Relaxed structures from a DFT study of N,N-dimethylaniline adsorbed on amorphous HfO2 with 6.7 OH per nm²

They can include metastable forms and reference structures, such as a clean host or a free molecule. Learned potentials proposed many of the starting structures, and made any amorphous part.

A slab (C8H25Hf28NO63), relaxed in r2SCAN+rVV10 with the first 49 atoms held:
125
Lattice="11.0452 0 0 -0.3012 10.8186 0 0 0 35" pbc="T T F"
H 3.936 6.808 6
O 4.146 7.474 6.655
H 0.503 1.544 7.021
H 2.618 3.776 7.006
O 1.034 0.885 7.479
O 1.971 3.436 7.627
H 6.892 8.544 7.691
O 1.544 9.102 7.87
O 9.528 8.735 8.066
Hf 3.057 7.979 8.209
H 4.377 10.627 8.22
O 2.018 6.307 8.3
O 4.565 9.685 8.312
O 6.901 8.256 8.61
Hf -0.088 9.996 8.558
O 10.165 4.413 8.75
Hf 2.333 1.742 8.914
O 4.261 1.958 8.916
Hf 1.026 4.792 8.981
H 6.879 6.044 8.958
O 9.872 0.572 9.287
O 6.962 5.309 9.578
O 7.57 2.533 9.751
Hf 8.725 8.243 9.782
O 1.72 0.124 9.932
Hf 5.617 9.168 10.042
O 1.548 3.061 10.13
Hf 8.717 4.309 10.109
O 3.958 7.954 10.117
Hf 5.618 2.347 10.356
O 9.403 6.454 10.39
O 10.53 9.066 10.431
O 5.564 0.263 10.567
Hf 8.797 1.012 10.78
O 7.66 9.826 10.836
O 0.983 5.385 10.872
O 5.046 4.194 10.951
O 6.887 7.56 10.973
O 9.74 2.813 11.216
Hf 6.206 5.764 11.69
O 1.466 8.172 11.661
Hf 0.732 10.249 11.7
Hf -0.152 6.857 11.828
Hf 0.517 3.438 11.92
O 7.726 4.499 11.956
O 4.279 2.08 12.061
O 6.846 1.814 12.203
Hf 3.387 7.977 12.179
O 5.192 9.052 12.168
O 9.961 0.165 12.247
O 0.986 1.478 12.333
O 4.175 6.113 12.333
O 2.799 10.168 12.541
Hf 5.172 0.302 12.641
O 10.289 5.039 12.584
Hf 4.027 3.998 12.77
O 9.389 8.089 12.788
Hf 7.364 8.71 12.768
O 2.085 3.885 13.154
O 6.726 6.886 13.475
Hf 7.474 3.117 13.621
O 5.773 4.236 13.617
O 6.686 10.468 13.552
O 0.454 9.892 13.712
O 0.38 6.868 13.911
Hf 10.775 1.057 13.963
O -0.084 3.154 14.206
O 3.008 8.112 14.247
O 8.855 1.725 14.291
O 4.393 0.199 14.51
Hf 10.215 5.15 14.566
Hf 10.147 8.57 14.725
Hf 2.241 10.088 14.739
O 8.275 4.687 14.818
H 5.783 4.86 14.939
O 7.923 8.742 14.871
O 3.182 5.214 15.017
O 1.547 1.221 15.063
Hf 1.848 3.322 15.144
Hf 7.924 0.148 15.238
O 6.571 1.884 15.152
O 3.877 2.867 15.266
O 9.636 10.48 15.31
Hf 7.411 6.688 15.388
Hf 1.911 6.807 15.374
O 9.454 6.822 15.625
O 0.725 5.04 15.812
O 5.86 5.308 15.855
O 0.964 8.621 15.859
Hf 4.903 1.338 16.087
O 6.089 10.619 16.652
O 3.089 10.672 16.694
Hf 4.151 4.68 16.799
H 10.466 2.183 16.871
H 5.939 9.681 16.868
H 8.782 3.435 17.014
O 6.665 7.587 17.021
H 10.998 0.523 17.121
O 2.314 3.577 17.232
O 2.911 6.466 17.169
C 10.406 1.328 17.543
H 2.498 10.699 17.45
O 4.973 2.813 17.611
H 1.639 4.161 17.599
H 6.057 7.071 17.574
N 8.997 0.877 17.678
H 9.313 9.705 17.715
C 8.332 3.201 17.971
H 3.118 6.902 17.999
C 8.707 10.373 18.325
C 8.268 1.871 18.407
H 5.537 2.839 18.391
H 7.9 5.25 18.405
H 7.702 9.963 18.388
H 10.806 1.623 18.52
O 4.825 5.559 18.494
C 7.814 4.223 18.746
H 5.471 5.097 19.033
H 9.149 10.425 19.328
C 7.561 1.582 19.576
H 7.451 0.564 19.918
C 7.176 3.939 19.953
C 7.016 2.614 20.337
H 6.807 4.739 20.585
H 6.49 2.373 21.253

A slab (C8H25Hf28NO63), relaxed in r2SCAN+rVV10 with the first 49 atoms held:
125
Lattice="11.0452 0 0 -0.3012 10.8186 0 0 0 35" pbc="T T F"
H 3.936 6.808 6
O 4.146 7.474 6.655
H 0.503 1.544 7.021
H 2.618 3.776 7.006
O 1.034 0.885 7.479
O 1.971 3.436 7.627
H 6.892 8.544 7.691
O 1.544 9.102 7.87
O 9.528 8.735 8.066
Hf 3.057 7.979 8.209
H 4.377 10.627 8.22
O 2.018 6.307 8.3
O 4.565 9.685 8.312
O 6.901 8.256 8.61
Hf -0.088 9.996 8.558
O 10.165 4.413 8.75
Hf 2.333 1.742 8.914
O 4.261 1.958 8.916
Hf 1.026 4.792 8.981
H 6.879 6.044 8.958
O 9.872 0.572 9.287
O 6.962 5.309 9.578
O 7.57 2.533 9.751
Hf 8.725 8.243 9.782
O 1.72 0.124 9.932
Hf 5.617 9.168 10.042
O 1.548 3.061 10.13
Hf 8.717 4.309 10.109
O 3.958 7.954 10.117
Hf 5.618 2.347 10.356
O 9.403 6.454 10.39
O 10.53 9.066 10.431
O 5.564 0.263 10.567
Hf 8.797 1.012 10.78
O 7.66 9.826 10.836
O 0.983 5.385 10.872
O 5.046 4.194 10.951
O 6.887 7.56 10.973
O 9.74 2.813 11.216
Hf 6.206 5.764 11.69
O 1.466 8.172 11.661
Hf 0.732 10.249 11.7
Hf -0.152 6.857 11.828
Hf 0.517 3.438 11.92
O 7.726 4.499 11.956
O 4.279 2.08 12.061
O 6.846 1.814 12.203
Hf 3.387 7.977 12.179
O 5.192 9.052 12.168
O 9.96 0.166 12.248
O 0.985 1.479 12.334
O 4.175 6.112 12.333
O 2.8 10.168 12.541
Hf 5.171 0.301 12.641
O 10.29 5.039 12.586
Hf 4.026 3.998 12.769
O 9.389 8.089 12.788
Hf 7.364 8.71 12.768
O 2.085 3.883 13.155
O 6.726 6.886 13.474
Hf 7.473 3.116 13.62
O 5.772 4.234 13.617
O 6.685 10.467 13.552
O 0.454 9.892 13.712
O 0.381 6.868 13.911
Hf 10.775 1.057 13.964
O -0.085 3.153 14.21
O 3.008 8.113 14.247
O 8.855 1.724 14.293
O 4.391 0.204 14.51
Hf 10.214 5.149 14.568
Hf 10.147 8.569 14.725
Hf 2.241 10.089 14.739
O 8.274 4.687 14.817
H 5.782 4.859 14.937
O 7.923 8.74 14.871
O 3.183 5.213 15.016
O 1.547 1.221 15.063
Hf 1.848 3.322 15.146
Hf 7.924 0.146 15.24
O 6.571 1.883 15.154
O 3.877 2.867 15.273
O 9.635 10.478 15.307
Hf 7.41 6.687 15.387
Hf 1.912 6.808 15.374
O 9.454 6.821 15.625
O 0.727 5.042 15.811
O 5.859 5.307 15.853
O 0.964 8.62 15.86
Hf 4.904 1.337 16.09
O 6.085 10.614 16.649
O 3.089 10.671 16.695
Hf 4.151 4.679 16.798
H 10.47 2.153 16.892
H 5.936 9.677 16.866
H 8.727 3.38 16.956
O 6.666 7.582 17.023
H 10.99 0.486 17.127
O 2.312 3.58 17.235
O 2.915 6.467 17.168
H 2.497 10.699 17.451
C 10.403 1.292 17.555
O 4.975 2.812 17.616
H 1.639 4.167 17.599
H 6.057 7.066 17.576
N 8.99 0.85 17.683
H 9.271 9.668 17.715
C 8.309 3.171 17.933
H 3.122 6.902 17.999
H 7.871 5.229 18.322
C 8.687 10.349 18.332
C 8.271 1.855 18.409
H 5.547 2.846 18.39
H 7.676 9.958 18.413
H 10.802 1.575 18.536
O 4.827 5.557 18.496
C 7.808 4.211 18.695
H 5.465 5.093 19.041
H 9.148 10.393 19.328
C 7.605 1.593 19.607
C 7.209 3.956 19.929
H 7.519 0.584 19.983
C 7.075 2.642 20.356
H 6.851 4.77 20.549
H 6.581 2.423 21.295

A slab (C8H25Hf28NO63), relaxed in r2SCAN+rVV10 with the first 49 atoms held:
125
Lattice="11.0452 0 0 -0.3012 10.8186 0 0 0 35" pbc="T T F"
H 3.936 6.808 6
O 4.146 7.474 6.655
H 0.503 1.544 7.021
H 2.618 3.776 7.006
O 1.034 0.885 7.479
O 1.971 3.436 7.627
H 6.892 8.544 7.691
O 1.544 9.102 7.87
O 9.528 8.735 8.066
Hf 3.057 7.979 8.209
H 4.377 10.627 8.22
O 2.018 6.307 8.3
O 4.565 9.685 8.312
O 6.901 8.256 8.61
Hf -0.088 9.996 8.558
O 10.165 4.413 8.75
Hf 2.333 1.742 8.914
O 4.261 1.958 8.916
Hf 1.026 4.792 8.981
H 6.879 6.044 8.958
O 9.872 0.572 9.287
O 6.962 5.309 9.578
O 7.57 2.533 9.751
Hf 8.725 8.243 9.782
O 1.72 0.124 9.932
Hf 5.617 9.168 10.042
O 1.548 3.061 10.13
Hf 8.717 4.309 10.109
O 3.958 7.954 10.117
Hf 5.618 2.347 10.356
O 9.403 6.454 10.39
O 10.53 9.066 10.431
O 5.564 0.263 10.567
Hf 8.797 1.012 10.78
O 7.66 9.826 10.836
O 0.983 5.385 10.872
O 5.046 4.194 10.951
O 6.887 7.56 10.973
O 9.74 2.813 11.216
Hf 6.206 5.764 11.69
O 1.466 8.172 11.661
Hf 0.732 10.249 11.7
Hf -0.152 6.857 11.828
Hf 0.517 3.438 11.92
O 7.726 4.499 11.956
O 4.279 2.08 12.061
O 6.846 1.814 12.203
Hf 3.387 7.977 12.179
O 5.192 9.052 12.168
O 9.96 0.165 12.254
O 0.98 1.479 12.339
O 4.174 6.111 12.332
O 2.798 10.166 12.534
Hf 5.171 0.302 12.629
O 10.295 5.039 12.591
Hf 4.023 4.003 12.758
O 9.4 8.088 12.794
Hf 7.38 8.703 12.755
O 2.088 3.869 13.166
O 6.732 6.883 13.47
O 6.691 10.461 13.521
Hf 7.472 3.113 13.627
O 5.763 4.229 13.618
O 0.453 9.897 13.724
O 0.393 6.864 13.915
Hf 10.779 1.062 13.986
O -0.081 3.158 14.225
O 3.017 8.113 14.246
O 8.848 1.717 14.265
O 4.391 0.207 14.492
Hf 10.22 5.148 14.575
Hf 10.154 8.587 14.749
Hf 2.246 10.091 14.745
O 8.278 4.693 14.806
H 5.797 4.86 14.921
O 7.933 8.749 14.854
O 3.197 5.2 15.016
O 1.563 1.234 15.064
O 6.564 1.863 15.149
Hf 7.914 0.13 15.195
Hf 1.855 3.326 15.159
O 3.886 2.864 15.335
O 9.633 10.501 15.345
Hf 7.418 6.693 15.377
Hf 1.927 6.804 15.369
O 9.457 6.829 15.626
O 0.736 5.049 15.827
O 5.882 5.304 15.842
O 0.976 8.604 15.869
Hf 4.893 1.29 16.093
O 6.081 10.567 16.605
O 3.075 10.659 16.679
Hf 4.189 4.661 16.79
H 5.978 9.62 16.824
O 6.622 7.635 16.968
O 2.958 6.453 17.171
O 2.33 3.641 17.269
H 2.388 10.68 17.384
H 9.678 3.051 17.497
H 6.032 7.111 17.532
O 5.012 2.775 17.634
H 1.676 4.289 17.563
H 7.711 1.561 17.749
C 9.814 2.022 17.815
C 8.71 1.175 17.921
H 0.884 2.224 18.011
H 3.202 6.921 17.973
C 0.037 1.562 18.113
C 8.61 10.674 18.317
H 0.997 8.584 18.425
H 7.77 9.996 18.405
C 0.247 0.235 18.518
H 5.356 2.792 18.528
O 4.92 5.521 18.486
C 9.886 10.201 18.604
N 1.256 10.619 18.803
H 10.001 9.168 18.9
H 5.686 5.191 18.958
H 2.419 1.698 19.158
C 1.408 9.228 19.202
H 2.474 9.018 19.293
C 2.37 0.712 19.614
H 3.385 0.314 19.66
H 0.927 9.009 20.166
H 1.979 0.804 20.636

A slab (C8H25Hf28NO63), relaxed in r2SCAN+rVV10 with the first 49 atoms held:
125
Lattice="11.0452 0 0 -0.3012 10.8186 0 0 0 35" pbc="T T F"
H 3.936 6.808 6
O 4.146 7.474 6.655
H 0.503 1.544 7.021
H 2.618 3.776 7.006
O 1.034 0.885 7.479
O 1.971 3.436 7.627
H 6.892 8.544 7.691
O 1.544 9.102 7.87
O 9.528 8.735 8.066
Hf 3.057 7.979 8.209
H 4.377 10.627 8.22
O 2.018 6.307 8.3
O 4.565 9.685 8.312
O 6.901 8.256 8.61
Hf -0.088 9.996 8.558
O 10.165 4.413 8.75
Hf 2.333 1.742 8.914
O 4.261 1.958 8.916
Hf 1.026 4.792 8.981
H 6.879 6.044 8.958
O 9.872 0.572 9.287
O 6.962 5.309 9.578
O 7.57 2.533 9.751
Hf 8.725 8.243 9.782
O 1.72 0.124 9.932
Hf 5.617 9.168 10.042
O 1.548 3.061 10.13
Hf 8.717 4.309 10.109
O 3.958 7.954 10.117
Hf 5.618 2.347 10.356
O 9.403 6.454 10.39
O 10.53 9.066 10.431
O 5.564 0.263 10.567
Hf 8.797 1.012 10.78
O 7.66 9.826 10.836
O 0.983 5.385 10.872
O 5.046 4.194 10.951
O 6.887 7.56 10.973
O 9.74 2.813 11.216
Hf 6.206 5.764 11.69
O 1.466 8.172 11.661
Hf 0.732 10.249 11.7
Hf -0.152 6.857 11.828
Hf 0.517 3.438 11.92
O 7.726 4.499 11.956
O 4.279 2.08 12.061
O 6.846 1.814 12.203
Hf 3.387 7.977 12.179
O 5.192 9.052 12.168
O 9.964 0.163 12.256
O 0.987 1.481 12.342
O 4.174 6.115 12.333
O 2.793 10.176 12.547
Hf 5.159 0.301 12.635
O 10.297 5.04 12.594
Hf 7.385 8.705 12.745
Hf 4.03 3.993 12.777
O 9.407 8.09 12.793
O 2.085 3.904 13.159
O 6.733 6.894 13.463
O 6.692 10.464 13.499
Hf 7.487 3.13 13.606
O 5.784 4.256 13.599
O 0.449 9.905 13.729
O 0.385 6.87 13.927
Hf 10.787 1.063 13.985
O -0.071 3.158 14.219
O 3.008 8.113 14.249
O 8.861 1.726 14.251
O 4.425 0.151 14.521
Hf 10.226 5.151 14.579
O 8.283 4.712 14.785
Hf 10.156 8.596 14.752
O 7.949 8.767 14.835
Hf 2.248 10.088 14.757
H 5.809 4.866 14.907
O 3.207 5.227 15.035
O 1.557 1.232 15.079
O 6.568 1.875 15.093
Hf 1.868 3.329 15.15
Hf 7.91 0.145 15.158
O 3.895 2.856 15.202
Hf 7.418 6.702 15.364
Hf 1.919 6.806 15.387
O 9.632 10.521 15.392
O 9.461 6.839 15.643
O 0.744 5.039 15.831
O 5.891 5.314 15.826
O 0.985 8.625 15.869
Hf 4.916 1.353 16.064
O 3.099 10.711 16.704
O 6.178 10.665 16.66
Hf 4.202 4.716 16.806
H 10.446 2.57 16.892
O 6.616 7.666 16.931
H 6.064 9.726 16.904
O 2.401 3.557 17.23
O 2.906 6.449 17.212
H 2.478 10.805 17.431
H 6 7.161 17.488
C 9.64 2.637 17.617
O 5.085 2.856 17.558
H 9.367 0.504 17.709
H 1.723 4.092 17.659
H 9.795 4.758 17.739
H 3.162 6.961 17.983
C 9.021 1.472 18.056
C 9.268 3.883 18.096
H 5.844 2.916 18.154
H 8.876 6.502 18.196
O 5.012 5.636 18.412
H 5.911 5.416 18.696
C 8.011 1.579 19.005
C 8.243 4.003 19.053
C 8.686 6.392 19.262
H 7.515 0.687 19.368
C 7.63 2.816 19.507
N 7.827 5.245 19.527
H 8.17 7.293 19.585
H 9.649 6.314 19.785
H 6.868 2.853 20.274
H 6.241 4.732 20.825
C 7.182 5.281 20.835
H 6.946 6.316 21.071
H 7.825 4.87 21.625

A slab (C8H25Hf28NO63), relaxed in r2SCAN+rVV10 with the first 49 atoms held:
125
Lattice="11.0452 0 0 -0.3012 10.8186 0 0 0 35" pbc="T T F"
H 3.936 6.808 6
O 4.146 7.474 6.655
H 0.503 1.544 7.021
H 2.618 3.776 7.006
O 1.034 0.885 7.479
O 1.971 3.436 7.627
H 6.892 8.544 7.691
O 1.544 9.102 7.87
O 9.528 8.735 8.066
Hf 3.057 7.979 8.209
H 4.377 10.627 8.22
O 2.018 6.307 8.3
O 4.565 9.685 8.312
O 6.901 8.256 8.61
Hf -0.088 9.996 8.558
O 10.165 4.413 8.75
Hf 2.333 1.742 8.914
O 4.261 1.958 8.916
Hf 1.026 4.792 8.981
H 6.879 6.044 8.958
O 9.872 0.572 9.287
O 6.962 5.309 9.578
O 7.57 2.533 9.751
Hf 8.725 8.243 9.782
O 1.72 0.124 9.932
Hf 5.617 9.168 10.042
O 1.548 3.061 10.13
Hf 8.717 4.309 10.109
O 3.958 7.954 10.117
Hf 5.618 2.347 10.356
O 9.403 6.454 10.39
O 10.53 9.066 10.431
O 5.564 0.263 10.567
Hf 8.797 1.012 10.78
O 7.66 9.826 10.836
O 0.983 5.385 10.872
O 5.046 4.194 10.951
O 6.887 7.56 10.973
O 9.74 2.813 11.216
Hf 6.206 5.764 11.69
O 1.466 8.172 11.661
Hf 0.732 10.249 11.7
Hf -0.152 6.857 11.828
Hf 0.517 3.438 11.92
O 7.726 4.499 11.956
O 4.279 2.08 12.061
O 6.846 1.814 12.203
Hf 3.387 7.977 12.179
O 5.192 9.052 12.168
O 9.973 0.171 12.239
O 0.999 1.485 12.339
O 4.176 6.117 12.336
O 2.793 10.172 12.541
Hf 5.181 0.299 12.635
O 10.282 5.044 12.583
Hf 4.029 3.983 12.785
O 9.393 8.1 12.805
Hf 7.366 8.7 12.776
O 2.076 3.94 13.147
O 6.747 6.883 13.475
Hf 7.475 3.131 13.608
O 5.788 4.272 13.594
O 6.695 10.465 13.552
O 0.449 9.897 13.716
O 0.39 6.869 13.912
Hf 10.772 1.064 13.957
O -0.078 3.157 14.188
O 8.85 1.73 14.273
O 3.007 8.119 14.251
O 4.41 0.156 14.506
Hf 10.226 5.148 14.564
Hf 10.145 8.585 14.741
Hf 2.239 10.084 14.736
O 8.286 4.686 14.838
H 5.723 4.956 14.877
O 7.913 8.735 14.905
O 3.189 5.251 15.036
O 1.537 1.227 15.076
O 6.563 1.905 15.132
O 3.872 2.864 15.091
Hf 1.854 3.33 15.122
Hf 7.919 0.164 15.238
O 9.626 10.501 15.308
Hf 7.452 6.656 15.4
Hf 1.907 6.81 15.372
O 9.484 6.819 15.619
O 0.731 5.034 15.813
O 5.817 5.388 15.798
O 0.973 8.636 15.863
Hf 4.863 1.387 16.019
O 6.059 10.676 16.645
O 3.083 10.715 16.691
H 9.872 2.769 16.768
Hf 4.163 4.756 16.829
H 10.883 1.32 16.854
H 5.821 9.777 16.905
O 2.349 3.582 17.204
O 2.863 6.477 17.221
O 6.881 7.338 17.21
C 10.131 1.901 17.377
H 2.474 10.811 17.428
H 7.786 2.884 17.531
H 1.653 4.161 17.538
H 10.75 10.3 17.471
N 8.9 1.122 17.597
O 4.92 2.84 17.555
H 7.472 7.897 17.727
H 3.07 6.981 18.01
C 9.974 9.968 18.144
C 7.911 2.027 18.194
H 6.956 1.524 18.282
H 10.547 2.244 18.332
H 5.709 6.166 18.303
C 8.81 10.726 18.336
H 5.395 3.028 18.368
O 5.055 5.46 18.446
H -0.012 8.171 18.563
C 10.135 8.741 18.771
H 8.235 2.372 19.184
C 7.84 10.228 19.213
H 6.928 10.775 19.4
C 9.161 8.246 19.63
C 8.019 9.005 19.851
H 9.287 7.286 20.114
H 7.244 8.642 20.516

A slab (C8H25Hf28NO63), relaxed in r2SCAN+rVV10 with the first 49 atoms held:
125
Lattice="11.0452 0 0 -0.3012 10.8186 0 0 0 35" pbc="T T F"
H 3.936 6.808 6
O 4.146 7.474 6.655
H 0.503 1.544 7.021
H 2.618 3.776 7.006
O 1.034 0.885 7.479
O 1.971 3.436 7.627
H 6.892 8.544 7.691
O 1.544 9.102 7.87
O 9.528 8.735 8.066
Hf 3.057 7.979 8.209
H 4.377 10.627 8.22
O 2.018 6.307 8.3
O 4.565 9.685 8.312
O 6.901 8.256 8.61
Hf -0.088 9.996 8.558
O 10.165 4.413 8.75
Hf 2.333 1.742 8.914
O 4.261 1.958 8.916
Hf 1.026 4.792 8.981
H 6.879 6.044 8.958
O 9.872 0.572 9.287
O 6.962 5.309 9.578
O 7.57 2.533 9.751
Hf 8.725 8.243 9.782
O 1.72 0.124 9.932
Hf 5.617 9.168 10.042
O 1.548 3.061 10.13
Hf 8.717 4.309 10.109
O 3.958 7.954 10.117
Hf 5.618 2.347 10.356
O 9.403 6.454 10.39
O 10.53 9.066 10.431
O 5.564 0.263 10.567
Hf 8.797 1.012 10.78
O 7.66 9.826 10.836
O 0.983 5.385 10.872
O 5.046 4.194 10.951
O 6.887 7.56 10.973
O 9.74 2.813 11.216
Hf 6.206 5.764 11.69
O 1.466 8.172 11.661
Hf 0.732 10.249 11.7
Hf -0.152 6.857 11.828
Hf 0.517 3.438 11.92
O 7.726 4.499 11.956
O 4.279 2.08 12.061
O 6.846 1.814 12.203
Hf 3.387 7.977 12.179
O 5.192 9.052 12.168
O 9.962 0.164 12.248
O 0.987 1.478 12.333
O 4.176 6.113 12.334
O 2.799 10.169 12.542
Hf 5.171 0.302 12.639
O 10.289 5.04 12.585
Hf 4.028 3.997 12.771
O 9.391 8.09 12.788
Hf 7.367 8.708 12.766
O 2.086 3.889 13.152
O 6.73 6.887 13.476
O 6.688 10.467 13.545
Hf 7.476 3.12 13.62
O 5.775 4.241 13.615
O 0.453 9.893 13.714
O 0.381 6.869 13.913
Hf 10.776 1.058 13.963
O -0.081 3.154 14.201
O 3.006 8.111 14.247
O 8.856 1.724 14.281
O 4.398 0.191 14.511
Hf 10.213 5.15 14.567
Hf 10.146 8.574 14.729
Hf 2.242 10.087 14.74
O 8.276 4.688 14.819
H 5.785 4.866 14.935
O 7.927 8.747 14.868
O 3.181 5.215 15.017
O 1.551 1.221 15.062
O 6.571 1.882 15.144
Hf 1.851 3.322 15.141
Hf 7.921 0.148 15.225
O 3.881 2.865 15.251
O 9.637 10.488 15.322
Hf 7.413 6.689 15.39
Hf 1.91 6.807 15.375
O 9.455 6.825 15.624
O 0.723 5.039 15.814
O 5.86 5.313 15.851
O 0.966 8.622 15.862
Hf 4.906 1.339 16.083
H 10.272 2.361 16.73
O 6.105 10.621 16.653
O 3.094 10.672 16.694
Hf 4.155 4.682 16.797
H 5.958 9.682 16.87
O 6.662 7.602 17.014
H 11.014 0.802 17.055
O 2.314 3.579 17.229
O 2.912 6.463 17.174
C 10.355 1.559 17.465
H 2.502 10.701 17.45
O 4.963 2.817 17.596
H 1.64 4.172 17.582
H 6.062 7.082 17.573
N 9.03 0.957 17.718
H 8.974 3.644 17.65
H 9.658 9.908 17.713
H 3.123 6.906 17.999
H 7.971 9.853 18.22
C 8.895 10.425 18.289
H 10.784 1.97 18.386
H 5.455 2.819 18.425
C 8.336 3.204 18.403
C 8.216 1.811 18.512
O 4.845 5.556 18.489
H 5.51 5.094 19.004
H 7.795 5.117 19.176
C 7.653 4.045 19.268
H 9.209 10.477 19.339
H 7.171 0.232 19.548
C 7.321 1.298 19.46
C 6.805 3.527 20.244
C 6.627 2.149 20.312
H 6.292 4.181 20.939
H 5.955 1.724 21.048
